Relaxed structures: amorphous SiO2/HfO2 with an oxide layer of 50% Ba and 50% Zr

Each slab has the added oxide between SiO2 below and HfO2 above. Learned potentials melted, quenched and relaxed it. DFT then relaxed only its middle, for up to 12 steps.

A slab (Ba4Hf24O108Si24Zr4), relaxed in r2SCAN:
164
Lattice="10.5 0 0 0 10.5 0 0 0 30" pbc="T T F"
O 7.549 8.555 5.451
O 9.002 6.321 5.632
O 10.416 8.448 5.587
O 5.518 10.246 5.795
O 6.22 2.295 5.982
Si 8.935 7.883 5.992
O 3.552 1.296 6.092
O 8.865 1.651 6.175
O 2.024 6.709 6.244
O 2.268 9.375 6.204
O 0.997 1.225 6.321
O 8.237 4.099 6.442
O 0.493 4.634 6.39
Si 5.123 1.172 6.472
Si 1.264 8.144 6.491
Si 6.49 9.203 6.529
Si 2.34 0.419 6.726
Si 7.66 2.62 6.694
Si 9.44 5.14 6.66
Si 10.136 1.412 7.145
Si 1.809 5.321 7.111
O 3.163 4.462 7.413
O 5.609 8.139 7.385
O 8.773 8.165 7.6
O 7.305 10.165 7.578
O 9.89 0.076 8.024
O 0.75 8.021 8.04
O 5.156 1.197 8.11
O 9.471 5.821 8.138
O 10.246 2.674 8.174
O 2.434 0.303 8.336
O 7.465 2.416 8.298
Si 8.641 9.618 8.302
O 1.423 5.681 8.664
O 5.323 3.706 8.81
Si 4.047 4.688 8.805
O 4.529 6.225 8.816
Si 0.167 6.698 8.836
Si 5.025 7.752 8.861
Si 6.013 2.256 9.007
O 3.753 8.69 9.277
Si 2.838 9.965 9.633
Si 10.285 2.826 9.849
O 6.312 7.671 9.835
O 8.334 9.467 9.874
O 1.387 2.794 10.164
O 3.433 4.405 10.247
O 10.208 7.214 10.274
O 6.11 1.728 10.529
O 1.623 9.343 10.508
O 3.506 0.581 10.596
O 9.841 4.267 10.623
O 9.492 1.743 10.71
Si 7.177 8.696 10.706
Si 2.314 3.709 11.121
O 6.024 9.653 11.273
Si 9.651 7.573 11.739
Si 6.036 0.683 11.786
O 8.046 7.87 11.812
O 1.541 4.92 11.865
Si 3.216 1.107 12.102
Si 10.447 4.768 12.088
Si 1.518 9.255 12.12
O 2.941 2.689 12.217
O 10.451 8.825 12.403
Zr 8.719 2.245 12.604
O 9.796 6.187 12.575
O 1.964 0.243 12.704
O 4.709 0.928 12.738
O 7.437 3.619 12.739
O 7.28 0.803 12.758
O 2.448 8.215 12.9
O 10.22 3.664 13.231
Ba 7.205 5.966 14.013
O 9.161 1.705 14.553
Ba 6.016 2.498 14.697
Zr 2.889 8.299 14.893
O 7.249 8.352 15.131
O 4.025 9.758 15.325
Hf 10.084 3.31 15.462
O 4.404 7.213 15.503
O 5.431 4.764 15.596
O 0.123 5.233 15.556
O 8.123 4.158 15.678
O 1.343 2.522 15.886
Ba 9.286 9.974 15.922
O 1.347 7.896 16.085
Hf 5.731 8.878 16.14
O 6.528 0.301 16.4
O 4.334 1.888 16.681
O 2.669 5.073 16.976
Zr 4.605 5.734 16.996
Zr 0.962 6.152 17.039
Si 5.587 1.179 17.435
Hf 2.52 2.476 17.414
O 9.632 3.153 17.62
Hf 8.077 4.5 17.592
O 5.876 7.64 17.677
O 6.547 2.343 18.033
O 9.401 5.955 18.037
O 2.024 0.72 18.1
O 6.25 5.152 18.281
O 9.889 10.107 18.398
O 5.11 0.037 18.472
O 1.405 3.384 18.992
O 4.089 3.402 18.983
O 3.977 6.643 19.018
O 1.103 6.891 19.021
O 8.02 3.696 19.602
Hf 5.965 6.978 19.63
Hf 0.9 10.434 19.585
Hf 9.993 3.321 19.722
O 7.861 7.585 19.744
Hf 6.016 3.427 19.767
Hf 9.716 6.922 19.976
O 2.559 9.142 20.026
Ba 7.85 10.284 19.999
Hf 4.047 10.465 20.189
Hf 2.635 7.031 20.323
O 10.377 1.533 20.526
Hf 2.804 3.372 20.482
O 2.611 1.338 20.57
O 10.257 5.096 20.646
O 5.329 8.713 20.611
O 5.507 1.633 20.664
O 5.636 5.2 20.707
O 0.012 8.666 20.655
O 2.41 5.203 20.968
O 4.002 3.4 22.288
O 9.254 3.403 22.278
O 4.003 6.896 22.287
O 9.254 6.895 22.277
O 4.007 10.396 22.286
O 9.257 10.395 22.277
O 1.282 3.391 22.48
O 6.529 3.395 22.483
O 1.282 6.891 22.482
O 6.531 6.894 22.483
O 1.284 10.392 22.477
O 6.532 10.394 22.478
Hf 0.172 1.64 22.762
Hf 5.419 1.644 22.771
Hf 0.168 5.142 22.765
Hf 5.417 5.145 22.773
Hf 0.171 8.64 22.762
Hf 5.42 8.645 22.771
Hf 2.752 3.39 23.872
Hf 8.007 3.394 23.865
Hf 2.754 6.89 23.872
Hf 8.008 6.892 23.866
Hf 2.754 10.39 23.869
Hf 8.008 10.393 23.863
O 4.05 1.644 24.243
O 9.302 1.646 24.232
O 4.047 5.145 24.246
O 9.3 5.147 24.239
O 4.049 8.643 24.243
O 9.302 8.643 24.234
O 1.607 1.639 24.293
O 6.862 1.643 24.293
O 1.606 5.139 24.295
O 6.86 5.144 24.296
O 1.607 8.642 24.293
O 6.861 8.646 24.294

A slab (Ba4Hf24O108Si24Zr4), relaxed in r2SCAN:
164
Lattice="10.5 0 0 0 10.5 0 0 0 30" pbc="T T F"
O 5.884 4.93 5.499
O 6.747 2.186 5.585
O 7.482 9.965 5.652
O 4.007 6.961 5.784
O 6.456 7.503 5.797
O 4.28 2.982 5.948
O 2.08 8.963 5.992
O 2.395 1.121 6.067
O 1.597 6.34 6.121
Si 5.82 3.424 6.155
O 1.711 3.65 6.152
Si 5.43 6.338 6.227
Si 7.099 0.85 6.452
Si 2.645 7.499 6.473
O 8.898 7.745 6.51
Si 7.484 8.54 6.463
Si 2.865 2.581 6.588
O 9.919 5.189 6.571
Si 1.023 4.974 6.763
Si 1.762 10.338 6.822
O 0.201 0.15 7.152
O 5.765 0.5 7.352
Si 9.241 6.435 7.4
O 8.332 1.097 7.472
O 6.34 3.605 7.696
O 5.428 6.012 7.842
O 7.07 8.876 8.011
O 7.943 5.783 8.092
O 2.886 7.628 8.078
O 3.097 2.569 8.188
Si 9.657 0.679 8.282
O 2.472 10.2 8.266
O 1.308 4.886 8.365
Si 6.574 5.019 8.479
O 10.321 6.966 8.522
Si 6.027 9.979 8.602
Si 3.154 8.936 9
O 10.076 2.051 9.076
O 4.735 9.194 9.13
Si 0.568 5.84 9.445
O 9.423 10.022 9.391
Si 3.221 2.639 9.792
O 6.492 0.321 9.905
O 6.473 4.857 10.047
O 4.022 1.316 10.314
O 9.919 5.054 10.261
O 4.081 3.894 10.379
O 1.758 2.715 10.475
O 1.642 6.42 10.461
O 2.636 8.794 10.514
Si 0.282 2.076 10.563
Si 5.489 1.052 10.999
Si 9.843 9.844 10.976
Si 5.538 4.038 11.089
O 0.428 0.583 11.199
O 0.127 8.444 11.179
O 6.139 2.531 11.329
Si 1.617 7.774 11.348
O 9.851 2.888 11.631
Si 9.691 4.534 11.779
O 8.626 9.969 11.988
O 8.182 4.834 12.235
Ba 6.637 8.428 12.249
O 5.389 0.183 12.314
O 5.608 4.887 12.451
O 0.269 5.11 12.789
O 2.122 7.644 12.822
Si 6.995 5.162 13.346
Ba 2.969 10.005 13.421
Ba 8.012 1.553 13.584
O 7.044 6.647 13.879
O 7.178 3.966 14.406
O 3.029 4.493 14.605
Zr 1.153 5.29 14.573
O 5.533 9.09 14.944
O 6.114 1.464 15.434
O 2.831 8.081 15.381
O 0.263 3.87 15.487
O 1.001 10.318 15.472
O 0.329 6.772 15.617
O 3.505 0.528 15.74
O 5.335 5.426 15.724
Zr 4.623 7.513 15.76
Si 3.91 4.638 15.944
O 8.434 2.413 16.119
Zr 6.552 3.268 16.209
Hf 5.33 0.022 16.515
Si 2.07 0.557 16.477
Hf 1.048 8.412 16.489
O 4.321 3.27 16.73
O 3.117 5.793 16.802
O 1.74 1.993 17.126
Zr 10.133 2.633 17.054
Ba 8.643 6.16 17.185
O 9.767 8.6 17.385
O 4.667 8.669 17.355
O 1.991 9.993 17.716
O 6.86 0.3 18.03
O 6.896 4.027 18.003
O 4.297 0.673 18.311
O 9.829 0.882 18.276
O 9.746 4.076 18.251
O 1.784 7.609 18.35
O 7.313 8.005 18.352
Hf 8.55 9.678 18.572
Hf 3.394 2.659 18.695
O 1.872 4.128 18.775
Hf 3.003 5.879 18.835
Hf 3.453 9.221 18.995
O 4.412 4.548 19.137
O 4.311 7.286 19.445
O 9.86 6.238 19.792
Hf 5.998 0.759 19.919
Hf 6.254 4.035 19.908
Hf 0.493 0.854 20.027
Hf 0.265 4.4 19.983
Hf 6.201 7.806 19.984
O 2.244 1.834 20.104
O 4.872 2.417 20.055
Hf 0.563 7.765 20.065
O 9.972 9.454 20.053
O 4.932 9.559 20.267
O 10.186 2.551 20.436
O 6.953 5.931 20.405
O 7.412 9.568 20.419
O 7.311 2.369 20.452
O 1.865 6.025 20.514
O 2.046 9.386 20.45
O 0.872 0.711 22.106
O 6.124 0.708 22.108
O 0.868 4.198 22.117
O 6.119 4.197 22.11
O 0.871 7.697 22.106
O 6.122 7.698 22.104
O 3.397 0.701 22.297
O 8.647 0.704 22.305
O 3.393 4.197 22.311
O 8.644 4.201 22.314
O 3.393 7.695 22.295
O 8.644 7.702 22.302
Hf 2.277 2.448 22.596
Hf 7.529 2.452 22.598
Hf 2.276 5.945 22.596
Hf 7.529 5.95 22.593
Hf 2.281 9.448 22.583
Hf 7.532 9.453 22.592
Hf 4.863 0.698 23.688
Hf 10.116 0.702 23.691
Hf 4.864 4.196 23.693
Hf 10.113 4.2 23.7
Hf 4.862 7.695 23.683
Hf 10.113 7.701 23.689
O 0.905 2.448 24.07
O 3.713 2.444 24.122
O 6.153 2.45 24.067
O 8.965 2.45 24.127
O 6.152 5.949 24.06
O 0.903 5.953 24.067
O 3.714 5.951 24.119
O 8.963 5.956 24.121
O 3.714 9.446 24.109
O 6.152 9.449 24.055
O 0.904 9.453 24.051
O 8.966 9.451 24.119

A slab (Ba4Hf24O108Si24Zr4), relaxed in r2SCAN:
164
Lattice="10.5 0 0 0 10.5 0 0 0 29" pbc="T T F"
O 0.84 8.941 5.04
O 9.098 7.178 5.283
O 3.725 9.862 5.304
O 5.346 7.885 5.359
O 8.989 4.465 5.545
O 6.382 10.398 5.494
O 1.665 0.791 5.607
O 8.192 1.866 5.7
O 4.191 5.452 5.736
Si 2.143 9.735 5.745
O 2.261 3.598 5.772
O 6.791 5.821 5.76
Si 9.937 8.491 5.819
Si 5.168 9.394 5.927
O 8.937 9.77 5.909
Si 8.383 5.905 6.029
Si 7.77 0.373 6.208
Si 5.375 6.476 6.158
Si 1.586 2.216 6.37
Si 9.028 3.075 6.397
O 0.037 2.566 6.575
Si 2.922 4.879 6.564
O 1.899 6.135 6.803
O 2.336 8.826 7.106
O 10.449 7.977 7.274
Si 1.474 7.513 7.582
O 5.347 9.317 7.556
O 8.534 5.994 7.655
O 7.542 0.557 7.804
O 2.355 1.893 7.756
O 5.153 6.781 7.755
O 8.458 3.424 7.895
O 3.437 4.273 7.994
Si 5.214 8.133 8.671
Si 2.932 2.97 8.809
Si 8.52 4.809 8.765
O 1.555 7.112 9.115
Si 7.311 0.773 9.386
O 3.832 8.399 9.45
O 4.237 2.35 9.535
O 9.832 4.795 9.69
O 7.234 5.062 9.706
O 5.811 0.216 9.756
O 6.375 8.122 9.836
O 7.156 2.312 9.977
O 1.815 3.208 9.953
O 8.467 0.151 10.354
Si 4.661 1.123 10.475
Si 1.863 6.895 10.674
O 3.388 0.179 10.779
Si 3.467 9.077 10.877
O 10.477 1.658 11.06
Si 10.061 5.189 11.241
O 2.965 5.915 11.18
Si 7.143 5.271 11.294
O 0.376 6.572 11.314
O 2.058 8.43 11.317
Si 1.151 2.734 11.369
Si 6.108 8.026 11.457
Si 6.794 2.431 11.574
Si 9.21 0.845 11.684
O 6.092 6.408 11.677
O 5.374 1.684 11.836
O 8.616 5.532 11.9
O 4.671 8.649 11.857
O 0.38 4.048 11.989
O 6.496 3.966 12.004
O 8.082 1.882 12.35
O 2.261 2.264 12.428
O 7.133 8.632 12.556
O 9.61 10.405 12.877
Ba 4.159 5.141 13.215
Ba 0.029 8.242 13.286
Si 6.635 8.465 14.164
O 2.17 10.051 14.206
O 5.547 7.293 14.271
Zr 2.046 1.572 14.359
O 0.246 2.442 14.465
O 9.832 5.769 14.685
O 6.026 9.869 14.766
O 2.349 4.188 14.976
O 7.983 8.105 15.041
O 3.812 1.874 15.375
Zr 0.262 4.186 15.486
Ba 8.959 0.734 15.55
O 0.229 8.365 15.924
O 6.663 2.032 15.951
O 5.351 4.542 16.135
Zr 2.02 9.419 16.133
Hf 9.209 6.945 16.217
Zr 5.349 0.566 16.252
O 1.219 0.779 16.303
O 9.023 3.484 16.472
Hf 3.56 3.675 16.552
Ba 5.209 7.205 16.747
Hf 7.105 3.753 16.908
O 2.576 7.66 16.984
O 0.436 5.698 17.056
O 1.561 3.107 17.237
O 3.787 10.029 17.24
O 7.795 5.823 17.414
O 6.572 9.918 17.52
O 3.179 5.265 17.892
O 4.215 2.386 17.986
O 9.446 7.745 18.103
O 9.567 1.032 18.215
Hf 0.984 7.56 18.244
Hf 0.999 1.265 18.289
O 1.364 9.596 18.282
O 6.852 2.673 18.579
Hf 1.182 4.499 18.696
O 4.892 8.083 19.28
Hf 3.328 9.594 19.309
O 0.185 2.944 19.398
Hf 8.657 6.251 19.416
Hf 6.561 9.564 19.433
Hf 8.71 2.364 19.534
O 0.163 6.048 19.515
O 4.992 0.353 19.709
Hf 5.069 2.486 19.704
Hf 3.967 5.983 19.661
O 5.235 4.519 19.76
O 2.294 0.805 19.906
O 8.168 4.349 19.939
O 2.377 7.71 19.882
O 7.523 7.8 20.02
O 7.613 0.73 20.101
O 2.526 4.51 20.129
O 3.715 2.547 21.68
O 8.964 2.558 21.671
O 8.967 6.044 21.671
O 3.717 6.053 21.678
O 3.713 9.549 21.679
O 8.961 9.546 21.671
O 1.189 2.551 21.866
O 6.437 2.551 21.866
O 6.44 6.05 21.864
O 1.192 6.052 21.87
O 1.187 9.551 21.865
O 6.436 9.551 21.867
Hf 2.307 0.801 22.162
Hf 7.553 0.801 22.154
Hf 2.309 4.301 22.162
Hf 7.56 4.301 22.157
Hf 2.308 7.802 22.163
Hf 7.556 7.801 22.153
Hf 4.975 2.549 23.262
Hf 10.222 2.55 23.255
Hf 4.977 6.049 23.26
Hf 10.221 6.048 23.257
Hf 4.971 9.549 23.262
Hf 10.22 9.549 23.254
O 3.68 0.799 23.633
O 8.93 0.802 23.619
O 3.686 4.302 23.632
O 8.933 4.303 23.632
O 3.683 7.802 23.635
O 8.931 7.798 23.623
O 0.87 0.8 23.683
O 6.123 0.8 23.686
O 0.874 4.299 23.685
O 6.127 4.3 23.684
O 0.872 7.802 23.687
O 6.125 7.799 23.683

A slab (Ba4Hf24O108Si24Zr4), relaxed in r2SCAN:
164
Lattice="10.5 0 0 0 10.5 0 0 0 30" pbc="T T F"
O 9.739 0.756 5.469
O 1.187 9.284 5.599
O 9.006 8.667 5.797
O 8.738 3.546 5.896
O 8.251 6.157 5.88
Si 10.173 9.781 6.055
O 3.973 8.956 6.198
O 6.047 0.08 6.314
O 2.245 6.961 6.256
Si 9.345 2.083 6.38
O 5.645 2.652 6.405
O 3.972 4.904 6.405
O 6.487 8.022 6.467
Si 2.411 8.58 6.471
Si 8.047 7.609 6.594
Si 8.325 4.835 6.817
O 3.032 2.526 6.923
Si 5.438 9.182 6.873
O 0.265 2.458 7.046
Si 4.377 3.445 7.037
Si 6.451 1.424 7.118
O 8.058 1.578 7.24
Si 2.793 5.747 7.184
Si 1.647 2.975 7.678
O 1.712 4.614 7.656
O 6.914 4.845 7.664
O 10.213 9.863 7.676
O 9.506 5.06 7.93
O 2.159 9.079 8.006
O 8.411 7.379 8.203
O 3.34 6.514 8.496
O 5.422 9.258 8.516
O 4.755 3.789 8.597
O 0.404 7.352 8.6
Si 0.667 8.96 8.62
O 5.941 1.275 8.65
Si 9.608 6.411 8.828
Si 6.05 4.673 9.045
O 1.731 2.239 9.107
Si 5.852 10.431 9.507
O 5.521 6.026 9.747
Si 3.969 6.455 9.99
O 7.31 10.088 10.117
O 6.901 3.896 10.198
O 0.599 9.416 10.169
O 10.391 3.641 10.276
O 9.409 6.09 10.384
Si 1.085 2.566 10.536
O 4.816 0.246 10.698
O 3.974 7.824 10.854
O 3.161 5.431 10.957
O 0.457 1.286 11.227
Si 9.909 4.828 11.263
O 7.972 1.818 11.414
Si 7.804 0.213 11.523
O 2.163 3.191 11.543
Si 0.271 10.226 11.538
Si 7.389 3.318 11.646
O 9.192 10.046 11.932
O 8.648 4.299 12.131
Si 2.248 4.717 12.081
O 0.692 5.247 12.151
Si 5.033 0.142 12.287
Si 3.688 7.873 12.473
O 6.617 10.365 12.594
O 4.023 9.47 12.828
O 6.378 3.351 12.87
O 2.222 7.399 12.921
O 1.04 9.831 12.879
O 4.534 1.353 13.186
O 4.629 7.012 13.447
O 2.853 4.636 13.596
O 9.021 7.572 13.771
Ba 6.988 6.005 14.029
Zr 0.317 8.069 13.981
O 2.164 2.016 14.184
Zr 3.191 0.216 14.593
Zr 5.919 2.281 14.697
Si 2.69 3.42 14.779
Ba 10.217 1.416 14.929
O 0.954 6.39 14.919
Zr 3.07 6.682 15.055
O 2.91 8.694 15.198
O 7.582 1.477 15.336
O 4.161 3.287 15.416
O 4.879 0.502 15.559
O 6.683 3.986 15.553
O 0.264 9.231 15.624
O 1.72 4.033 15.87
O 9.312 3.755 16.01
O 4.695 6.023 15.989
Hf 0.076 5.191 16.356
O 2.454 0.48 16.453
Hf 5.274 4.422 17.031
Hf 7.928 2.634 17.067
O 9.227 6.498 17.11
Hf 1.83 9.067 17.055
Ba 8.494 9.209 17.084
O 5.721 2.374 17.22
O 2.149 6.979 17.154
O 9.396 1.328 17.279
Hf 4.434 0.774 17.623
O 6.979 4.537 18.214
O 3.551 9.47 18.22
O 6.306 0.022 18.26
O 0.435 4.819 18.301
O 3.778 4.505 18.428
O 0.411 9.521 18.378
O 3.319 1.784 18.981
Hf 2.255 5.848 19.005
Hf 9.405 6.108 19.09
O 8.019 2.25 19.258
O 8.733 7.913 19.444
Ba 0.272 1.996 19.522
O 0.611 6.969 19.785
O 3.438 7.157 19.825
Hf 6.935 0.571 20.031
Hf 7.033 3.812 20.146
Hf 3.857 3.319 20.183
Hf 10.371 8.86 20.179
Hf 3.594 9.022 20.206
O 5.693 2.179 20.306
O 2.144 4.456 20.523
O 8.723 4.865 20.553
O 8.887 10.335 20.582
O 5.312 4.705 20.667
O 1.792 9.822 20.658
O 5.325 9.958 20.678
O 0.084 3.44 22.309
O 3.609 3.441 22.311
O 7.097 3.438 22.314
O 0.099 8.691 22.307
O 3.619 8.693 22.304
O 7.108 8.69 22.309
O 0.1 0.719 22.5
O 3.604 0.72 22.498
O 7.102 0.72 22.507
O 0.101 5.966 22.507
O 3.606 5.968 22.508
O 7.102 5.969 22.513
Hf 1.851 4.86 22.791
Hf 5.354 4.855 22.8
Hf 8.848 4.854 22.798
Hf 1.853 10.109 22.784
Hf 5.355 10.105 22.788
Hf 8.85 10.105 22.791
Hf 0.096 2.192 23.892
Hf 3.601 2.191 23.893
Hf 7.099 2.192 23.9
Hf 0.105 7.444 23.893
Hf 3.609 7.446 23.892
Hf 7.107 7.445 23.899
O 5.346 1.045 24.315
O 8.851 1.046 24.317
O 1.849 1.051 24.31
O 1.843 3.49 24.259
O 5.348 3.488 24.277
O 8.842 3.489 24.275
O 1.855 6.304 24.316
O 5.354 6.3 24.324
O 8.858 6.298 24.322
O 1.86 8.743 24.256
O 5.359 8.742 24.267
O 8.855 8.741 24.27

A slab (Ba4Hf24O108Si24Zr4), relaxed in r2SCAN:
164
Lattice="10.5 0 0 0 10.5 0 0 0 29" pbc="T T F"
O 8.508 2.124 5.114
O 8 7.351 5.125
O 0.157 7.94 5.081
O 2.84 7.321 5.164
O 0.565 1.267 5.268
O 5.411 6.386 5.329
O 2.162 9.77 5.278
O 5.884 2.443 5.353
O 3.276 1.653 5.485
O 7.429 4.682 5.482
O 9.048 9.944 5.48
Si 9.534 1 5.747
Si 1.643 8.293 5.661
Si 9.2 8.319 5.731
Si 7.337 3.072 5.787
Si 6.974 6.236 5.8
Si 1.981 0.748 5.894
Si 3.934 6.487 6.023
O 3.195 5.057 6.248
Si 4.66 1.943 6.303
O 4.979 0.571 7.119
O 9.196 7.953 7.334
O 1.437 8.235 7.258
O 9.583 1.3 7.35
O 7.467 2.858 7.395
O 4.41 3.12 7.392
O 7.012 6.582 7.402
O 1.915 0.639 7.539
Si 3.121 4.091 7.536
O 4.149 7.168 7.465
O 1.792 3.168 7.668
O 7.395 0.229 7.965
Si 8.22 1.629 8.153
Si 5.835 0.018 8.372
Si 8.152 7.243 8.362
Si 1.863 1.843 8.631
O 5.354 9.066 8.643
Si 4.435 7.79 8.911
Si 1.449 8.277 8.866
O 3.175 4.728 9.054
O 8.734 5.971 9.177
O 0.955 6.787 9.377
O 3.017 8.284 9.498
O 7.635 8.278 9.504
O 5.642 1.119 9.585
O 3.16 1.641 9.569
O 0.673 9.43 9.572
O 0.65 1.793 9.685
O 8.474 1.905 9.69
O 5.321 7.06 10.089
Si 4.467 1.755 10.539
Si 3.028 4.271 10.63
Si 8.614 5.573 10.74
Si 6.645 7.816 10.774
O 4.398 3.388 10.934
Si 1.008 6.441 10.947
O 7.991 4.122 10.975
Si 8.387 2.573 11.158
Si 0.88 2.042 11.295
O 1.852 3.352 11.307
O 10.166 5.494 11.274
O 2.47 5.687 11.309
Ba 9.508 9.759 11.258
O 7.657 6.695 11.452
O 6.271 9.05 11.694
O 9.871 2.437 11.81
O 4.516 0.832 11.865
O 7.376 1.697 12.01
O 0.855 7.619 12.001
O 1.384 0.803 12.163
Ba 2.935 9.103 12.283
Hf 6.26 0.325 13.066
O 7.2 5.007 13.689
O 8.143 10.074 13.722
Ba 0.399 5.438 13.945
O 5.615 1.909 14.186
O 4.931 9.764 14.361
Ba 2.764 1.344 14.64
O 8.909 7.125 14.636
O 1.954 8.797 14.644
O 0.833 3.054 14.688
Si 7.524 6.239 14.706
O 6.36 7.345 14.775
Hf 6.472 3.525 14.901
O 8.249 2.644 15.12
Zr 9.072 9.214 15.211
O 10.425 0.269 15.611
O 4.802 4.399 15.672
Hf 9.987 2.299 15.813
Zr 5.463 8.668 15.903
Si 2.168 7.928 15.957
O 7.51 5.291 16.082
O 1.197 6.599 16.102
O 3.745 7.371 16.077
O 7.354 9.704 16.167
Hf 4.109 5.46 17.151
O 10.029 3.739 17.291
O 2.022 8.917 17.323
O 9.597 8.982 17.325
O 1.884 1.42 17.38
O 6.219 1.999 17.433
O 2.644 4.057 17.611
O 5.943 7.066 17.56
O 9.233 1.274 17.717
Zr 0.506 0.004 17.796
Hf 7.292 0.36 17.849
O 5.444 9.704 17.873
Zr 0.724 5.414 17.963
Hf 7.425 5.633 18.039
O 9.326 6.371 17.954
O 2.533 6.367 18.247
O 5.434 4.715 18.467
Hf 2.247 2.647 18.974
Hf 9.461 2.829 19.144
O 7.806 4.026 19.131
Hf 9.357 8.095 19.137
Hf 5.931 2.89 19.174
Hf 2.22 8.032 19.229
Hf 5.931 8.27 19.21
O 7.706 9.399 19.229
O 0.55 9.332 19.445
O 0.674 4.031 19.469
O 0.568 1.487 19.607
O 4.092 2.017 19.599
O 7.532 1.583 19.68
O 0.58 6.834 19.662
O 7.522 6.92 19.68
O 4.129 7.565 19.728
O 2.348 2.86 21.336
O 5.846 2.867 21.334
O 9.347 2.861 21.331
O 2.349 8.109 21.335
O 5.847 8.116 21.332
O 9.344 8.112 21.332
O 2.346 0.331 21.528
O 5.846 0.339 21.526
O 9.347 0.334 21.528
O 2.346 5.581 21.529
O 5.846 5.589 21.532
O 9.347 5.584 21.523
Hf 0.598 1.448 21.817
Hf 4.096 1.452 21.817
Hf 7.597 1.453 21.815
Hf 0.597 6.698 21.814
Hf 4.095 6.701 21.819
Hf 7.597 6.703 21.815
Hf 2.346 4.112 22.921
Hf 5.846 4.115 22.92
Hf 9.346 4.114 22.915
Hf 2.346 9.362 22.919
Hf 5.846 9.366 22.916
Hf 9.345 9.363 22.917
O 0.596 0.01 23.347
O 4.096 0.011 23.343
O 7.595 0.013 23.341
O 0.596 2.818 23.289
O 4.097 2.82 23.292
O 7.597 2.82 23.289
O 0.593 5.261 23.344
O 4.094 5.261 23.347
O 7.599 5.263 23.342
O 0.595 8.068 23.286
O 4.098 8.07 23.293
O 7.596 8.07 23.29

A slab (Ba4Hf24O108Si24Zr4), relaxed in r2SCAN:
164
Lattice="10.5 0 0 0 10.5 0 0 0 30" pbc="T T F"
O 2.934 7.616 5.336
O 2.021 5.082 5.489
O 2.283 10.496 5.704
O 10.009 3.853 5.855
O 4.697 5.555 5.894
Si 3.159 6.142 6.02
O 1.854 2.555 6.109
O 7.084 4.106 6.11
Si 2.674 8.983 6.218
Si 1.091 3.98 6.288
O 6.705 0.15 6.468
Si 2.622 1.268 6.688
O 4.266 1.364 6.675
Si 8.585 3.684 6.701
O 9.384 10.019 6.664
Si 6.032 5.204 6.784
O 4.204 9.258 6.795
O 8.49 2.088 7.045
O 6.965 6.523 7.037
O 1.292 8.655 7.049
Si 5.177 0.056 7.074
Si 8.154 0.487 7.196
O 9.471 7.399 7.268
Si 10.236 8.835 7.46
O 2.877 6.383 7.607
O 1.141 4.42 7.854
O 8.774 4.814 7.881
Si 8.352 6.4 7.9
O 2.164 1.002 8.247
O 5.543 4.683 8.258
O 5.476 10.496 8.637
Si 2.068 5.465 8.67
O 8.065 0.122 8.774
O 10.206 9.215 9.041
O 1.208 6.7 9.479
O 8.054 6.71 9.454
O 3.238 4.924 9.668
Si 4.896 5.076 9.685
Si 2.249 0.463 9.762
O 2.19 9.312 9.838
O 5.414 6.629 10.022
Si 0.853 8.312 9.988
O 3.692 1.174 10.131
Si 5.108 0.378 10.173
Si 7.811 10.398 10.336
Si 6.921 7.269 10.456
O 7.146 8.88 10.503
O 6.562 0.919 10.693
O 1.076 1.057 10.656
O 5.383 3.981 10.765
O 9.101 0.228 11.226
O 0.351 8.223 11.5
O 4.69 9.92 11.46
Si 10.377 1.11 11.787
O 7.009 6.683 11.949
O 10.064 2.608 12.111
Si 5.113 3.569 12.334
O 4.837 1.966 12.577
Si 4.671 0.371 12.843
Ba 1.019 4.458 12.799
Ba 4.429 7.446 12.93
O 6.628 3.754 13.023
O 4.029 4.548 12.958
O 0.57 0.212 13.088
O 3.244 0.077 13.528
Zr 7.789 5.682 13.518
O 9.588 6.537 13.566
Zr 10.352 8.438 13.552
O 8.496 9.331 13.6
O 5.889 10.17 13.644
O 7.84 1.403 13.929
O 1.961 2.388 13.9
O 1.939 7.669 13.932
Si 1.841 0.818 14.048
Si 7.372 2.899 14.307
Si 7.427 10.342 14.266
O 8.565 3.995 14.488
O 6.813 6.366 14.995
O 4.061 6.56 15.311
Si 2.463 6.973 15.346
O 6.258 2.874 15.468
O 1.603 5.606 15.495
O 1.613 0.347 15.569
Ba 3.393 3.706 15.614
O 10.335 8.554 15.629
O 7.224 10.089 15.826
Ba 9.647 5.92 16.289
O 2.443 8.116 16.52
Hf 5.762 6.667 16.799
Hf 0.982 9.508 16.913
O 4.978 8.517 17.095
O 5.04 4.705 17.317
Zr 6.404 2.963 17.533
O 7.385 7.637 17.511
O 7.888 4.287 17.643
O 5.182 1.048 17.662
Zr 6.579 9.816 17.659
O 7.683 1.498 17.901
O 0.351 0.202 18.496
Hf 3.455 8.147 18.545
O 8.506 9.646 18.496
O 1.313 8.375 18.637
O 2.785 3.031 18.709
O 2.547 6.157 18.67
O 10.076 6.203 18.784
O 2.978 10.13 18.806
O 10.044 2.939 18.936
O 4.977 6.633 18.866
Hf 9.094 1.024 19.227
Hf 3.935 1.411 19.179
Hf 4.011 4.79 19.282
Hf 8.824 7.869 19.336
Hf 8.854 4.576 19.399
O 5.383 3.172 19.465
O 7.654 6.218 19.612
O 5.529 9.079 19.704
Hf 1.179 6.471 20.194
Hf 1.236 9.822 20.221
Hf 1.064 2.945 20.33
Hf 6.102 7.115 20.517
O 10.459 8.149 20.529
O 2.334 1.262 20.619
O 2.856 7.971 20.649
O 7.734 0.671 20.665
O 2.464 4.626 20.662
O 4.899 1.176 20.939
O 10.357 1.246 20.885
O 7.788 3.813 20.916
O 10.382 4.721 20.855
O 7.69 8.476 20.893
O 4.951 5.281 21.245
Hf 6.115 10.113 21.574
Hf 5.997 3.062 21.692
O 7.386 6.362 22.087
O 5.418 7.936 22.259
O 1.891 9.745 22.258
O 1.526 3.1 22.383
O 1.745 6.36 22.398
O 9.902 9.72 22.382
Hf 3.102 1.108 22.52
Hf 8.741 4.788 22.638
O 9.788 6.578 22.636
Hf 8.708 0.966 22.672
O 6.758 1.669 22.742
O 4.151 2.927 22.673
Hf 3.045 4.721 22.698
Hf 3.333 8.145 22.707
O 9.397 2.884 22.877
O 4.329 10.069 22.945
Hf 8.404 8.088 23.043
O 7.401 9.881 23.041
O 6.832 4.301 23.417
Hf 5.959 6.165 23.496
O 3.963 6.311 23.758
Hf 0.709 9.818 23.971
Hf 0.533 2.933 24.077
Hf 0.648 6.471 24.097
O 1.922 1.15 24.183
O 2.002 8.196 24.337
O 9.917 0.968 24.365
O 1.914 4.575 24.406
O 9.938 4.759 24.418
O 7.234 7.291 24.448
O 9.975 8.228 24.521
